Relaxed structures: F-43m InP(110) on Fm-3m PbSe(110)

1 cell of InP(110) on 1 of PbSe(110), with [1-10] along [1-10]; the film is strained by +4.4% and +4.4% in the plane and −2.7% along its normal. The learned potential PET-MAD placed the film on the substrate, for up to three pairs of terminations. DFT then relaxed up to 6 Å on each side of the interface, with the rest of the substrate held and the rest of the film rigid, and the same atoms of each slab alone.

The strained slab of F-43m InP(110) alone (11 In and 11 P atoms), relaxed in r2SCAN+rVV10:
22
Lattice="4.3452 0 0 0 6.145 0 0 0 33.6" pbc="T T F"
P 1.998 5.441 6.509
In 4.171 4.251 7.145
In 1.997 0.766 8.619
P 4.17 2.228 8.693
In 4.167 3.838 10.747
P 1.994 5.33 10.704
In 1.991 0.75 12.749
P 4.164 2.23 12.749
In 4.163 3.823 14.774
P 1.992 5.303 14.774
In 1.991 0.75 16.8
P 4.164 2.23 16.8
In 4.163 3.823 18.825
P 1.992 5.303 18.825
In 1.991 0.75 20.851
P 4.164 2.23 20.851
In 4.17 3.842 22.841
P 1.999 5.334 22.895
P 4.177 2.231 24.902
In 2.005 0.776 24.967
In 4.174 4.244 26.449
P 2.005 5.439 27.076
